Relaxed structures: PbCO3

In PbCO3, every C atom was replaced by Si or Ge. Each began in the structure of PbCO3, and the atoms and the lattice relaxed within its symmetry.

PbCO3 (Pmmn), unstable to distortion according to a learned potential, relaxed in r2SCAN+rVV10 (VASP):
{"group": "Pmmn", "origin": 2, "cell": {"a": 5.075, "b": 5.236, "c": 4.533}, "sites": [["C", "2b", 0.25, 0.75, 0.5231], ["O", "2b", 0.25, 0.75, 0.8105], ["O", "4e", 0.25, 0.5352, 0.3841], ["Pb", "2a", 0.25, 0.25, 0.8652]]}

PbCO3 (Pmmn), unstable to distortion according to a learned potential, relaxed in rev-vdW-DF2 (VASP):
{"group": "Pmmn", "origin": 2, "cell": {"a": 5.134, "b": 5.269, "c": 4.571}, "sites": [["C", "2b", 0.25, 0.75, 0.5275], ["O", "2b", 0.25, 0.75, 0.8142], ["O", "4e", 0.25, 0.5353, 0.389], ["Pb", "2a", 0.25, 0.25, 0.8605]]}

PbCO3 (Pmmn), unstable to distortion according to a learned potential, relaxed in LDA (SIESTA):
{"group": "Pmmn", "origin": 2, "cell": {"a": 4.944, "b": 5.211, "c": 4.483}, "sites": [["C", "2b", 0.25, 0.75, 0.5243], ["O", "2b", 0.25, 0.75, 0.8165], ["O", "4e", 0.25, 0.5329, 0.3832], ["Pb", "2a", 0.25, 0.25, 0.8667]]}

PbSiO3 (Pmmn), unstable to distortion according to a learned potential, relaxed in r2SCAN+rVV10 (VASP):
{"group": "Pmmn", "origin": 2, "cell": {"a": 4.863, "b": 5.54, "c": 5.119}, "sites": [["O", "2b", 0.25, 0.75, 0.8237], ["O", "4e", 0.25, 0.5056, 0.3563], ["Pb", "2a", 0.25, 0.25, 0.0008], ["Si", "2b", 0.25, 0.75, 0.5125]]}

PbSiO3 (Pmmn), unstable to distortion according to a learned potential, relaxed in rev-vdW-DF2 (VASP):
{"group": "Pmmn", "origin": 2, "cell": {"a": 4.9, "b": 5.57, "c": 5.148}, "sites": [["O", "2b", 0.25, 0.75, 0.8264], ["O", "4e", 0.25, 0.5045, 0.3577], ["Pb", "2a", 0.25, 0.25, 0.9989], ["Si", "2b", 0.25, 0.75, 0.5139]]}

PbGeO3 (Pmmn), unstable to distortion according to a learned potential, relaxed in rev-vdW-DF2 (VASP):
{"group": "Pmmn", "origin": 2, "cell": {"a": 4.762, "b": 5.652, "c": 5.358}, "sites": [["Ge", "2b", 0.25, 0.75, 0.5216], ["O", "2b", 0.25, 0.75, 0.8473], ["O", "4e", 0.25, 0.0097, 0.3531], ["Pb", "2a", 0.25, 0.25, 0.9944]]}

PbGeO3 (Pmmn), unstable to distortion according to a learned potential, relaxed in LDA (SIESTA):
{"group": "Pmmn", "origin": 2, "cell": {"a": 4.494, "b": 5.485, "c": 5.294}, "sites": [["Ge", "2b", 0.25, 0.75, 0.5314], ["O", "2b", 0.25, 0.75, 0.8622], ["O", "4e", 0.25, 0.0156, 0.3527], ["Pb", "2a", 0.25, 0.25, 0.9586]]}

PbSiO3 (Pmmn), held on the lattice of PbCO3, relaxed in r2SCAN+rVV10 (VASP):
{"group": "Pmmn", "origin": 2, "cell": {"a": 5.073, "b": 5.236, "c": 4.534}, "sites": [["O", "2b", 0.25, 0.75, 0.8733], ["O", "4e", 0.25, 0.0129, 0.3695], ["Pb", "2a", 0.25, 0.25, 0.9421], ["Si", "2b", 0.25, 0.75, 0.5269]]}

PbSiO3 (Pmmn), held on the lattice of PbCO3, relaxed in rev-vdW-DF2 (VASP):
{"group": "Pmmn", "origin": 2, "cell": {"a": 5.134, "b": 5.268, "c": 4.571}, "sites": [["O", "2b", 0.25, 0.75, 0.876], ["O", "4e", 0.25, 0.0143, 0.3724], ["Pb", "2a", 0.25, 0.25, 0.9414], ["Si", "2b", 0.25, 0.75, 0.5287]]}
